Relaxed point defects in BaGa2Sb2 (Pnma)

Each is one defect in a periodic cell, named by the atoms that it adds and removes. Nearby atoms may have rearranged, and its site needn't be the most stable one. Unless it was free, the lattice is the bulk crystal's, which may come from another functional.

One interstitial Cu atom (Ba24CuGa48Sb48, charge -1), relaxed in r2SCAN+rVV10:
121
Lattice="0 0 -10.2619 0 -13.3111 0 -25.5427 0 0" pbc="T T T"
Sb -10.943 -9.934 -10.089
Sb -10.958 -5.539 -10.079
Sb -10.943 -1.142 -10.085
Sb -2.001 -12.189 -9.971
Ga -20.876 -9.978 -9.957
Sb -2 -7.751 -9.974
Ga -20.884 -5.544 -9.957
Sb -2.001 -3.315 -9.975
Ga -20.876 -1.106 -9.956
Ba -7.475 -9.996 -9.738
Ba -7.477 -5.555 -9.74
Ba -7.471 -1.122 -9.739
Ga -13.602 -9.916 -9.329
Ga -13.628 -5.546 -9.258
Ga -13.603 -1.167 -9.329
Sb -20.778 -12.187 -8.379
Ga -2.004 -9.961 -8.425
Sb -20.789 -7.747 -8.374
Ga -2.005 -5.524 -8.427
Sb -20.783 -3.318 -8.374
Ga -2.005 -1.09 -8.423
Ga -5.486 -12.204 -8.168
Sb -17.126 -9.955 -8.229
Ga -5.485 -7.764 -8.169
Sb -17.094 -5.553 -8.227
Ga -5.483 -3.33 -8.168
Sb -17.141 -1.164 -8.236
Cu -15.543 -12.275 -7.998
Ba -24.546 -12.222 -8.002
Ba -24.55 -7.781 -8.004
Ba -24.548 -3.349 -8.006
Ba -11.761 -12.198 -7.461
Ba -11.755 -7.752 -7.398
Ba -11.752 -3.338 -7.396
Ga -18.229 -12.201 -7.215
Sb -4.349 -9.975 -7.178
Ga -18.251 -7.725 -7.215
Sb -4.347 -5.538 -7.175
Ga -18.254 -3.374 -7.205
Sb -4.348 -1.102 -7.174
Ga -14.689 -1.238 -7.05
Sb -8.017 -12.218 -7.025
Ga -14.694 -9.92 -7.047
Sb -8.014 -7.779 -7.024
Ga -14.728 -5.564 -6.992
Sb -8.01 -3.345 -7.022
Ga -0.874 -9.973 -6.192
Ga -0.885 -5.535 -6.191
Ga -0.873 -1.099 -6.191
Ba -20.21 -9.966 -5.668
Ba -20.216 -1.103 -5.667
Ba -20.252 -5.537 -5.644
Sb -14.759 -12.22 -5.455
Ga -8.126 -9.988 -5.443
Sb -14.78 -7.769 -5.408
Ga -8.118 -5.553 -5.439
Sb -14.789 -3.349 -5.401
Ga -8.126 -1.116 -5.441
Sb -23.74 -10.013 -5.325
Sb -23.756 -5.576 -5.321
Sb -23.74 -1.139 -5.326
Sb -1.778 -12.171 -4.93
Sb -10.756 -9.973 -4.853
Sb -1.781 -7.737 -4.928
Sb -1.78 -3.294 -4.928
Sb -10.755 -1.087 -4.854
Ga -17.389 -12.198 -4.806
Ga -17.408 -7.754 -4.82
Sb -10.746 -5.535 -4.839
Ga -17.416 -3.327 -4.808
Ba -5.308 -12.215 -4.597
Ba -5.303 -7.775 -4.596
Ba -5.305 -3.341 -4.597
Ga -24.649 -12.211 -4.068
Ga -24.653 -7.778 -4.066
Ga -24.651 -3.332 -4.064
Ga -10.791 -12.178 -3.284
Ga -10.788 -7.748 -3.271
Ga -10.783 -3.302 -3.275
Sb -17.496 -9.967 -3.237
Sb -17.509 -5.535 -3.232
Sb -17.495 -1.094 -3.23
Sb -21.169 -12.209 -3.086
Sb -21.177 -7.782 -3.084
Sb -21.175 -3.327 -3.081
Ga -7.288 -9.983 -3.034
Ga -7.285 -5.546 -3.032
Ga -7.287 -1.11 -3.034
Ba -13.727 -5.546 -2.863
Ba -13.738 -9.979 -2.84
Ba -13.737 -1.098 -2.823
Ba -0.978 -5.525 -2.254
Ba -0.982 -9.964 -2.249
Ba -0.977 -1.087 -2.248
Ga -20.026 -9.986 -2.092
Ga -20.049 -5.547 -2.096
Ga -20.027 -1.101 -2.089
Sb -8.428 -12.195 -2.047
Sb -8.42 -7.757 -2.045
Sb -8.417 -3.319 -2.045
Sb -4.731 -9.999 -1.892
Sb -4.735 -5.562 -1.888
Sb -4.733 -1.124 -1.89
Ga -23.516 -12.221 -1.838
Ga -23.522 -7.788 -1.835
Ga -23.521 -3.345 -1.832
Ga -11.807 -12.192 -0.977
Ga -11.894 -7.735 -1.006
Ga -11.886 -3.337 -1.009
Ba -18.034 -12.191 -0.508
Ba -18.059 -7.748 -0.52
Ba -18.057 -3.333 -0.528
Ga -4.638 -12.206 -0.308
Sb -23.517 -9.998 -0.283
Ga -4.638 -7.77 -0.308
Sb -23.522 -5.56 -0.286
Ga -4.64 -3.332 -0.309
Sb -23.517 -1.119 -0.283
Sb -14.556 -12.186 -0.164
Sb -14.582 -7.717 -0.197
Sb -14.574 -3.366 -0.202

One interstitial Cu atom (Ba24CuGa48Sb48, atomic moments summing to 0.5 μB), relaxed in r2SCAN+rVV10:
121
Lattice="0 0 -10.2619 0 -13.3111 0 -25.5427 0 0" pbc="T T T"
Sb -10.963 -9.933 -10.092
Sb -10.991 -5.533 -10.087
Sb -10.963 -1.131 -10.091
Sb -2.021 -12.189 -9.977
Ga -20.901 -9.977 -9.967
Sb -2.021 -7.753 -9.98
Ga -20.908 -5.542 -9.965
Sb -2.022 -3.316 -9.978
Ga -20.899 -1.105 -9.967
Ba -7.475 -9.994 -9.738
Ba -7.488 -5.557 -9.739
Ba -7.475 -1.123 -9.739
Ga -13.614 -9.931 -9.308
Ga -13.659 -5.553 -9.256
Ga -13.615 -1.169 -9.312
Sb -20.8 -12.186 -8.391
Ga -2.026 -9.963 -8.431
Sb -20.817 -7.748 -8.383
Ga -2.025 -5.528 -8.432
Sb -20.811 -3.315 -8.385
Ga -2.026 -1.09 -8.431
Sb -17.173 -1.161 -8.261
Ga -5.501 -12.203 -8.172
Sb -17.164 -9.957 -8.246
Ga -5.498 -7.764 -8.173
Sb -17.13 -5.552 -8.231
Ga -5.498 -3.329 -8.173
Cu -15.612 -12.25 -8.005
Ba -24.57 -12.22 -8.002
Ba -24.568 -7.782 -8.003
Ba -24.566 -3.345 -8.005
Ba -11.773 -12.193 -7.452
Ba -11.773 -7.74 -7.4
Ba -11.773 -3.335 -7.402
Ga -18.267 -12.202 -7.224
Sb -4.368 -9.974 -7.18
Ga -18.292 -7.726 -7.218
Sb -4.366 -5.537 -7.179
Ga -18.293 -3.366 -7.214
Sb -4.367 -1.1 -7.18
Ga -14.733 -9.923 -7.053
Ga -14.736 -1.23 -7.062
Sb -8.037 -12.216 -7.029
Sb -8.032 -7.779 -7.028
Ga -14.768 -5.563 -7.002
Sb -8.031 -3.345 -7.025
Ga -0.898 -9.974 -6.2
Ga -0.904 -5.536 -6.199
Ga -0.898 -1.1 -6.2
Ba -20.252 -9.97 -5.677
Ba -20.287 -5.535 -5.655
Ba -20.254 -1.1 -5.675
Sb -14.783 -12.222 -5.477
Ga -8.134 -9.988 -5.448
Sb -14.797 -7.769 -5.429
Ga -8.126 -5.553 -5.446
Sb -14.801 -3.348 -5.424
Ga -8.133 -1.114 -5.449
Sb -23.766 -10.011 -5.33
Sb -23.776 -5.573 -5.329
Sb -23.766 -1.137 -5.331
Sb -1.795 -12.173 -4.935
Sb -10.772 -9.975 -4.863
Sb -1.796 -7.737 -4.934
Sb -1.795 -3.296 -4.933
Sb -10.77 -1.094 -4.865
Ga -17.422 -12.196 -4.82
Ga -17.428 -7.758 -4.832
Sb -10.759 -5.533 -4.849
Ga -17.43 -3.323 -4.826
Ba -5.311 -12.212 -4.603
Ba -5.309 -7.777 -4.601
Ba -5.31 -3.339 -4.602
Ga -24.67 -12.209 -4.069
Ga -24.671 -7.775 -4.067
Ga -24.669 -3.332 -4.066
Ga -10.776 -12.184 -3.318
Sb -17.522 -9.967 -3.252
Ga -10.777 -7.748 -3.297
Sb -17.528 -5.532 -3.256
Ga -10.777 -3.304 -3.296
Sb -17.524 -1.091 -3.251
Sb -21.196 -12.209 -3.1
Sb -21.201 -7.777 -3.093
Sb -21.198 -3.333 -3.093
Ga -7.297 -9.983 -3.041
Ga -7.291 -5.546 -3.041
Ga -7.296 -1.111 -3.042
Ba -13.76 -9.989 -2.871
Ba -13.746 -5.555 -2.892
Ba -13.757 -1.118 -2.861
Ba -1.005 -9.964 -2.259
Ba -1.003 -5.526 -2.263
Ba -1.002 -1.087 -2.258
Ga -20.061 -9.984 -2.106
Sb -8.426 -7.756 -2.052
Ga -20.069 -5.547 -2.105
Sb -8.427 -3.32 -2.051
Ga -20.062 -1.104 -2.105
Sb -8.436 -12.195 -2.048
Sb -4.756 -10 -1.893
Sb -4.754 -5.562 -1.891
Sb -4.757 -1.123 -1.893
Ga -23.539 -12.219 -1.84
Ga -23.543 -7.786 -1.836
Ga -23.54 -3.342 -1.835
Ga -11.906 -7.744 -1.054
Ga -11.903 -3.336 -1.053
Ga -11.811 -12.195 -1.024
Ba -18.088 -3.328 -0.552
Ba -18.082 -12.188 -0.534
Ba -18.089 -7.745 -0.544
Ga -4.657 -12.206 -0.312
Sb -23.538 -9.997 -0.286
Ga -4.657 -7.771 -0.314
Sb -23.541 -5.558 -0.29
Ga -4.658 -3.333 -0.315
Sb -23.536 -1.117 -0.287
Sb -14.582 -12.208 -0.182
Sb -14.595 -7.749 -0.229
Sb -14.592 -3.37 -0.232

One interstitial B atom (BBa24Ga48Sb48, charge +3), relaxed in r2SCAN+rVV10:
121
Lattice="0 0 -10.2619 0 -13.3111 0 -25.5427 0 0" pbc="T T T"
Sb -10.962 -5.544 -10.081
Ga -20.881 -1.244 -10.095
Sb -10.964 -1.107 -10.083
Sb -2.01 -12.194 -9.952
Sb -11.015 -9.979 -10.044
Ga -20.719 -9.737 -9.954
Sb -1.992 -7.757 -9.952
Ga -20.927 -5.445 -10.025
Sb -1.999 -3.326 -9.949
Ba -7.483 -10.006 -9.69
Ba -7.474 -5.569 -9.693
Ba -7.475 -1.135 -9.691
Ga -13.685 -10.019 -9.244
Ga -13.616 -5.572 -9.239
Ga -13.62 -1.146 -9.247
B -19.331 -10.776 -8.682
Sb -20.787 -12.428 -8.357
Ga -2.02 -9.963 -8.414
Sb -20.798 -7.557 -8.416
Ga -2.007 -5.534 -8.409
Sb -20.764 -3.305 -8.425
Ga -2.018 -1.098 -8.415
Sb -17.071 -5.49 -8.277
Sb -17.094 -1.135 -8.323
Sb -17.306 -9.925 -8.202
Ga -5.479 -12.212 -8.134
Ga -5.475 -7.774 -8.137
Ga -5.474 -3.341 -8.134
Ba -24.63 -12.201 -7.971
Ba -24.556 -7.761 -7.972
Ba -24.562 -3.344 -7.969
Ba -11.721 -12.23 -7.405
Ba -11.718 -7.742 -7.397
Ba -11.723 -3.325 -7.4
Ga -18.32 -7.582 -7.314
Ga -18.249 -3.311 -7.314
Ga -18.264 -12.359 -7.214
Sb -4.351 -9.986 -7.153
Sb -4.349 -1.113 -7.155
Sb -4.342 -5.554 -7.149
Sb -8.013 -12.226 -6.99
Ga -14.75 -10.067 -6.969
Sb -8.005 -7.788 -6.985
Ga -14.734 -5.558 -7.001
Sb -8.008 -3.354 -6.984
Ga -14.765 -1.152 -7.021
Ga -0.908 -9.95 -6.176
Ga -0.909 -5.534 -6.164
Ga -0.915 -1.095 -6.175
Ba -20.271 -9.921 -5.739
Ba -20.286 -5.473 -5.657
Ba -20.262 -1.192 -5.617
Sb -14.801 -7.803 -5.492
Sb -14.775 -12.256 -5.447
Ga -8.131 -10 -5.415
Ga -8.12 -5.564 -5.411
Sb -14.744 -3.341 -5.448
Ga -8.118 -1.123 -5.414
Sb -23.758 -10.011 -5.312
Sb -23.769 -5.577 -5.261
Sb -23.764 -1.131 -5.307
Sb -1.766 -12.159 -4.902
Ga -17.417 -7.731 -4.923
Sb -1.782 -7.735 -4.888
Ga -17.372 -3.34 -4.922
Sb -1.798 -3.294 -4.907
Ga -17.381 -12.175 -4.827
Sb -10.775 -9.993 -4.848
Sb -10.76 -5.556 -4.84
Sb -10.758 -1.116 -4.842
Ba -5.289 -12.221 -4.564
Ba -5.295 -7.785 -4.564
Ba -5.3 -3.348 -4.563
Ga -24.693 -3.329 -4.051
Ga -24.65 -12.205 -4.04
Ga -24.657 -7.794 -4.019
Ga -10.739 -12.201 -3.307
Sb -17.538 -9.928 -3.329
Ga -10.75 -7.77 -3.307
Sb -17.536 -5.527 -3.329
Ga -10.733 -3.329 -3.308
Sb -17.509 -1.122 -3.324
Sb -21.202 -12.188 -3.114
Sb -21.234 -7.741 -3.104
Sb -21.254 -3.33 -3.063
Ga -7.288 -9.992 -3.005
Ga -7.286 -5.558 -3.001
Ga -7.284 -1.116 -3.004
Ba -13.755 -10.018 -2.888
Ba -13.749 -5.582 -2.903
Ba -13.716 -1.155 -2.876
Ga -20.059 -9.954 -2.185
Ba -0.999 -9.971 -2.21
Ga -20.059 -5.535 -2.154
Ba -1.018 -5.529 -2.234
Ga -20.032 -1.107 -2.208
Ba -1.022 -1.088 -2.229
Sb -8.416 -12.203 -2.009
Sb -8.425 -7.772 -2.011
Sb -8.408 -3.329 -2.012
Sb -4.749 -10.01 -1.856
Sb -4.748 -5.575 -1.856
Sb -4.751 -1.133 -1.851
Ga -23.522 -12.203 -1.805
Ga -23.54 -7.804 -1.772
Ga -23.604 -3.327 -1.805
Ga -11.871 -12.21 -1.077
Ga -11.882 -7.773 -1.073
Ga -11.864 -3.344 -1.08
Ba -17.987 -12.248 -0.716
Ba -18.035 -7.707 -0.616
Ba -18.031 -3.327 -0.625
Ga -4.643 -12.215 -0.285
Ga -4.628 -7.783 -0.287
Sb -23.549 -5.545 -0.276
Ga -4.63 -3.348 -0.286
Sb -23.526 -1.1 -0.26
Sb -14.568 -12.256 -0.229
Sb -23.375 -10.018 -0.206
Sb -14.578 -7.802 -0.211
Sb -14.554 -3.378 -0.225

One interstitial B atom (BBa24Ga48Sb48, charge +1), relaxed in r2SCAN+rVV10:
121
Lattice="0 0 -10.2619 0 -13.3111 0 -25.5427 0 0" pbc="T T T"
Sb -11.083 -1.242 -10.08
Sb -2.019 -12.189 -9.977
Sb -11.001 -9.997 -10.027
Ga -20.927 -9.922 -9.968
Sb -2.014 -7.754 -9.977
Sb -10.916 -5.558 -10.044
Ga -20.89 -5.491 -9.98
Sb -2.013 -3.312 -9.97
Ga -20.904 -1.051 -9.977
Ba -7.483 -10.008 -9.707
Ba -7.427 -5.572 -9.71
Ba -7.495 -1.146 -9.712
Ga -13.666 -1.714 -9.531
Ga -13.665 -9.889 -9.184
Ga -13.554 -5.615 -9.185
B -14.834 -0.338 -8.687
Sb -20.799 -12.141 -8.392
Ga -2.02 -9.965 -8.43
Sb -20.8 -7.694 -8.396
Ga -2.018 -5.528 -8.427
Sb -20.737 -3.252 -8.399
Ga -2.017 -1.083 -8.429
Sb -17.091 -5.524 -8.259
Sb -17.075 -1.01 -8.343
Ga -5.52 -12.215 -8.152
Sb -17.139 -9.948 -8.245
Ga -5.478 -7.786 -8.154
Ga -5.465 -3.334 -8.166
Ba -24.566 -12.2 -8.002
Ba -24.564 -7.765 -8.001
Ba -24.553 -3.326 -8
Ba -11.942 -12.234 -7.436
Ga -18.264 -12.14 -7.259
Ba -11.728 -7.808 -7.333
Ga -18.272 -7.715 -7.257
Ba -11.577 -3.414 -7.289
Ga -18.163 -3.287 -7.269
Sb -4.36 -9.994 -7.166
Sb -4.355 -5.548 -7.162
Sb -4.357 -1.104 -7.17
Sb -8.07 -12.238 -7.019
Ga -14.808 -9.967 -6.969
Sb -8.016 -7.808 -6.998
Ga -14.754 -5.536 -7.003
Sb -7.985 -3.356 -6.985
Ga -14.764 -0.849 -6.69
Ga -0.902 -9.963 -6.196
Ga -0.891 -5.525 -6.198
Ga -0.897 -1.089 -6.197
Ba -20.282 -9.916 -5.691
Ba -20.256 -5.478 -5.697
Ba -20.286 -1.059 -5.682
Sb -14.808 -7.769 -5.452
Sb -14.736 -3.239 -5.499
Ga -8.162 -10.024 -5.415
Ga -8.072 -5.583 -5.431
Ga -8.129 -1.113 -5.42
Sb -23.775 -9.993 -5.326
Sb -23.76 -5.555 -5.332
Sb -23.767 -1.119 -5.327
Sb -14.863 -12.015 -5.187
Sb -1.796 -12.165 -4.933
Ga -17.439 -7.71 -4.861
Sb -1.792 -7.722 -4.931
Sb -1.785 -3.289 -4.929
Ga -17.509 -12.137 -4.817
Sb -10.806 -10.063 -4.803
Sb -10.693 -5.62 -4.81
Ga -17.37 -3.256 -4.85
Sb -10.783 -1.09 -4.838
Ba -5.3 -12.223 -4.59
Ba -5.285 -7.802 -4.583
Ba -5.277 -3.346 -4.578
Ga -24.673 -12.194 -4.066
Ga -24.672 -7.752 -4.068
Ga -24.664 -3.322 -4.067
Sb -17.565 -9.892 -3.257
Ga -10.736 -7.829 -3.259
Sb -17.52 -5.483 -3.3
Ga -10.718 -3.34 -3.35
Sb -17.522 -1.045 -3.255
Ga -10.788 -12.236 -3.206
Sb -21.204 -12.157 -3.107
Sb -21.222 -7.72 -3.116
Ba -13.7 -5.647 -3.081
Sb -21.204 -3.29 -3.108
Ga -7.291 -10.008 -3.019
Ga -7.264 -5.565 -3.021
Ga -7.288 -1.114 -3.02
Ba -13.785 -1.127 -2.849
Ba -13.754 -9.929 -2.744
Ba -1.01 -9.951 -2.262
Ba -0.999 -5.516 -2.253
Ba -1.002 -1.079 -2.258
Ga -20.094 -9.911 -2.109
Ga -20.065 -5.505 -2.135
Ga -20.073 -1.062 -2.117
Sb -8.43 -12.215 -2.002
Sb -8.398 -7.776 -2.021
Sb -8.407 -3.337 -2.044
Sb -4.757 -10.021 -1.873
Sb -4.739 -5.579 -1.874
Sb -4.759 -1.126 -1.871
Ga -23.542 -12.194 -1.838
Ga -23.552 -7.749 -1.834
Ga -23.543 -3.319 -1.836
Ga -11.909 -3.486 -1.166
Ga -11.946 -12.268 -0.959
Ga -11.867 -7.753 -1.02
Ba -18.135 -12.107 -0.593
Ba -18.079 -7.703 -0.559
Ba -18.115 -3.293 -0.59
Sb -14.662 -3.752 -0.449
Ga -4.657 -12.217 -0.282
Sb -23.554 -9.965 -0.292
Ga -4.648 -7.792 -0.298
Sb -23.524 -5.523 -0.28
Ga -4.643 -3.34 -0.312
Sb -23.537 -1.093 -0.286
Sb -14.563 -7.74 -0.161
Sb -14.64 -12.097 -0.058

One interstitial B atom (BBa24Ga48Sb48, charge -1), loosely relaxed in r2SCAN+rVV10:
121
Lattice="0 0 -10.2619 0 -13.3111 0 -25.5427 0 0" pbc="T T T"
Sb -10.933 -9.915 -10.062
Sb -11.034 -1.1 -10.075
Sb -1.991 -12.195 -9.968
Ga -20.904 -9.981 -9.963
Sb -1.991 -7.748 -9.971
Ga -20.883 -5.551 -9.96
Sb -10.957 -5.501 -10.026
Sb -1.998 -3.317 -9.972
Ga -20.926 -1.121 -9.956
B -13.5 -12.563 -9.658
Ba -7.449 -9.996 -9.712
Ba -7.471 -5.549 -9.711
Ba -7.511 -1.104 -9.722
Ga -13.684 -5.536 -9.284
Ga -13.528 -10.348 -9.244
Ga -13.679 -1.181 -9.018
Sb -20.814 -12.198 -8.362
Ga -2.004 -9.962 -8.427
Sb -20.792 -7.758 -8.392
Ga -2.003 -5.524 -8.421
Sb -20.799 -3.32 -8.376
Ga -1.997 -1.095 -8.423
Ga -5.469 -12.208 -8.158
Sb -17.125 -10.028 -8.249
Ga -5.484 -7.756 -8.154
Sb -17.127 -5.542 -8.242
Ga -5.491 -3.318 -8.155
Sb -17.037 -1.118 -8.201
Ba -24.543 -12.224 -7.995
Ba -24.539 -7.787 -7.999
Ba -24.539 -3.351 -7.998
Ba -11.864 -7.782 -7.447
Ba -11.664 -12.254 -7.31
Ga -18.249 -7.773 -7.259
Ba -11.781 -3.355 -7.332
Ga -18.243 -12.225 -7.218
Sb -4.345 -9.97 -7.17
Sb -4.345 -5.528 -7.169
Ga -18.245 -3.314 -7.241
Sb -4.336 -1.101 -7.167
Sb -7.978 -12.213 -6.989
Ga -14.761 -10.075 -7.04
Sb -8.015 -7.77 -7.01
Ga -14.762 -5.494 -7.028
Sb -8.017 -3.33 -7.004
Ga -14.703 -1.182 -6.809
Ga -0.877 -9.975 -6.197
Ga -0.875 -5.538 -6.193
Ga -0.873 -1.106 -6.191
Ba -20.229 -9.978 -5.671
Ba -20.232 -5.549 -5.682
Ba -20.23 -1.107 -5.663
Sb -14.826 -7.734 -5.56
Sb -14.775 -12.215 -5.367
Ga -8.051 -9.973 -5.43
Ga -8.129 -5.542 -5.42
Ga -8.14 -1.112 -5.405
Sb -23.748 -10.013 -5.326
Sb -23.748 -5.576 -5.325
Sb -14.803 -3.385 -5.312
Sb -23.745 -1.141 -5.324
Sb -1.776 -12.174 -4.934
Ga -17.433 -7.771 -4.851
Sb -1.779 -7.736 -4.933
Sb -1.782 -3.302 -4.929
Ga -17.404 -12.197 -4.81
Sb -10.657 -9.942 -4.846
Sb -10.754 -5.569 -4.82
Ga -17.437 -3.334 -4.82
Sb -10.761 -1.123 -4.753
Ba -5.279 -12.215 -4.579
Ba -5.282 -7.76 -4.586
Ba -5.301 -3.328 -4.587
Ga -24.652 -12.211 -4.065
Ga -24.652 -7.774 -4.064
Ga -24.653 -3.338 -4.063
Sb -17.532 -9.957 -3.256
Sb -17.531 -5.55 -3.255
Ga -10.778 -12.155 -3.242
Ba -13.585 -9.748 -3.173
Ga -10.712 -7.73 -3.223
Ga -10.794 -3.355 -3.234
Sb -17.531 -1.103 -3.239
Sb -21.189 -12.217 -3.087
Sb -21.196 -7.775 -3.089
Sb -21.189 -3.361 -3.092
Ga -7.233 -9.979 -3.021
Ga -7.262 -5.534 -3.019
Ga -7.285 -1.105 -3.015
Ba -13.799 -5.575 -2.808
Ba -13.753 -1.095 -2.77
Ba -0.986 -9.961 -2.258
Ba -0.983 -5.529 -2.258
Ba -0.995 -1.092 -2.262
Ga -20.054 -9.974 -2.106
Ga -20.038 -5.565 -2.091
Ga -20.072 -1.135 -2.103
Sb -8.402 -12.174 -2.034
Sb -8.355 -7.752 -2.016
Sb -8.418 -3.318 -2.017
Sb -4.705 -9.991 -1.869
Sb -4.72 -5.546 -1.873
Sb -4.739 -1.12 -1.871
Ga -23.529 -12.22 -1.835
Ga -23.534 -7.786 -1.83
Ga -23.529 -3.355 -1.832
Ga -11.93 -12.078 -1.01
Ga -11.868 -7.724 -0.989
Ga -11.921 -3.335 -0.999
Sb -14.886 -11.743 -0.918
Ba -18.201 -12.232 -0.516
Ba -17.982 -7.77 -0.544
Ba -18.049 -3.313 -0.537
Ga -4.629 -12.206 -0.295
Sb -23.542 -9.999 -0.284
Ga -4.631 -7.757 -0.291
Sb -23.527 -5.562 -0.281
Ga -4.639 -3.322 -0.289
Sb -23.554 -1.122 -0.292
Sb -14.572 -3.297 -0.158
Sb -14.479 -7.833 -0.118

One interstitial B atom (BBa24Ga48Sb48, atomic moments summing to 0.5 μB), loosely relaxed in r2SCAN+rVV10:
121
Lattice="0 0 -10.2619 0 -13.3111 0 -25.5427 0 0" pbc="T T T"
Sb -10.972 -9.663 -10.159
Sb -10.993 -5.463 -10.097
Ga -20.877 -9.968 -9.968
Ga -20.881 -5.524 -9.961
Ga -20.875 -1.083 -9.97
Sb -2.006 -12.199 -9.944
Sb -2.022 -7.769 -9.95
Sb -2.012 -3.326 -9.945
Sb -10.815 -1.527 -9.84
Ba -7.542 -10.04 -9.672
Ba -7.492 -5.57 -9.653
Ba -7.452 -1.128 -9.663
Ga -13.599 -9.91 -9.266
Ga -13.666 -5.521 -9.259
Ga -13.529 -1.17 -9.246
Sb -20.767 -12.171 -8.395
Ga -2.001 -9.974 -8.394
Sb -20.791 -7.739 -8.388
Ga -2.015 -5.543 -8.396
Sb -20.793 -3.291 -8.388
Ga -2 -1.102 -8.395
Sb -17.102 -9.976 -8.25
Sb -17.138 -5.534 -8.24
Sb -17.097 -1.104 -8.247
Ga -5.474 -12.205 -8.098
Ga -5.503 -7.798 -8.11
Ga -5.478 -3.342 -8.1
Ba -24.53 -12.223 -7.989
Ba -24.542 -7.783 -7.992
Ba -24.54 -3.348 -7.991
Ba -11.639 -12.17 -7.616
Ba -11.793 -7.678 -7.422
Ba -11.799 -3.412 -7.255
Ga -18.231 -12.189 -7.249
Ga -18.249 -7.757 -7.25
Ga -18.255 -3.303 -7.249
Sb -4.335 -9.986 -7.118
Sb -4.352 -5.567 -7.127
Sb -4.335 -1.112 -7.122
Ga -14.728 -9.983 -7.037
Ga -14.787 -5.531 -7.016
Ga -14.721 -1.106 -7.045
Sb -7.976 -12.233 -6.928
Sb -8.002 -7.83 -6.928
Sb -7.988 -3.354 -6.933
Ga -0.861 -9.977 -6.171
Ga -0.876 -5.543 -6.171
Ga -0.863 -1.105 -6.171
Ba -20.219 -9.964 -5.68
Ba -20.234 -5.522 -5.682
Ba -20.225 -1.075 -5.68
Sb -14.712 -12.191 -5.488
Sb -14.778 -7.75 -5.484
Sb -14.803 -3.296 -5.455
Ga -8.089 -5.573 -5.38
Ga -8.13 -1.122 -5.362
Sb -23.734 -10.011 -5.317
Ga -8.146 -10.037 -5.329
Sb -23.747 -5.572 -5.319
Sb -23.738 -1.137 -5.32
Ga -17.35 -12.181 -4.862
Sb -1.77 -12.175 -4.909
Sb -10.789 -9.895 -4.945
Ga -17.399 -7.745 -4.851
Sb -1.777 -7.744 -4.903
Sb -1.774 -3.302 -4.905
Sb -10.78 -1.071 -4.906
Sb -10.722 -5.536 -4.822
Ga -17.423 -3.302 -4.844
Ba -5.259 -12.223 -4.525
Ba -5.296 -7.8 -4.532
Ba -5.285 -3.368 -4.542
Ga -24.641 -7.773 -4.05
Ga -24.634 -12.209 -4.049
Ga -24.64 -3.333 -4.048
Ga -10.957 -12.108 -3.449
Sb -17.505 -9.954 -3.271
Ga -10.805 -7.727 -3.287
Sb -17.526 -5.515 -3.271
Ga -10.754 -3.275 -3.333
Sb -17.5 -1.072 -3.267
Sb -21.179 -12.198 -3.096
Sb -21.173 -7.77 -3.094
Sb -21.169 -3.318 -3.095
Ga -7.277 -5.576 -2.974
Ba -13.819 -5.529 -2.963
Ga -7.298 -1.156 -2.953
Ga -7.364 -9.992 -2.887
Ba -13.788 -9.926 -2.938
Ba -13.759 -1.074 -2.897
Ba -0.973 -9.969 -2.23
Ba -0.975 -5.53 -2.233
Ba -0.968 -1.092 -2.231
Ga -20.032 -9.982 -2.107
Ga -20.054 -5.534 -2.108
Ga -20.027 -1.082 -2.107
Sb -8.662 -12.306 -2.039
Sb -8.48 -7.748 -1.969
Sb -8.437 -3.355 -2.004
Ga -23.509 -12.214 -1.819
Sb -4.808 -10.02 -1.804
Ga -23.505 -7.78 -1.825
Sb -4.759 -5.579 -1.817
Ga -23.502 -3.338 -1.824
Sb -4.761 -1.136 -1.826
Ga -11.834 -11.9 -1.109
Ga -11.968 -7.578 -1.087
Ga -11.924 -3.362 -1.143
Ba -17.988 -12.174 -0.55
Ba -18.081 -7.734 -0.554
Ba -18.063 -3.298 -0.557
B -10.176 -12.823 -0.3
Sb -23.52 -9.989 -0.277
Sb -23.518 -5.552 -0.281
Sb -14.561 -3.327 -0.254
Sb -23.515 -1.113 -0.276
Sb -14.384 -12.228 -0.189
Ga -4.644 -12.223 -0.239
Ga -4.667 -7.789 -0.239
Sb -14.608 -7.747 -0.249
Ga -4.653 -3.348 -0.24
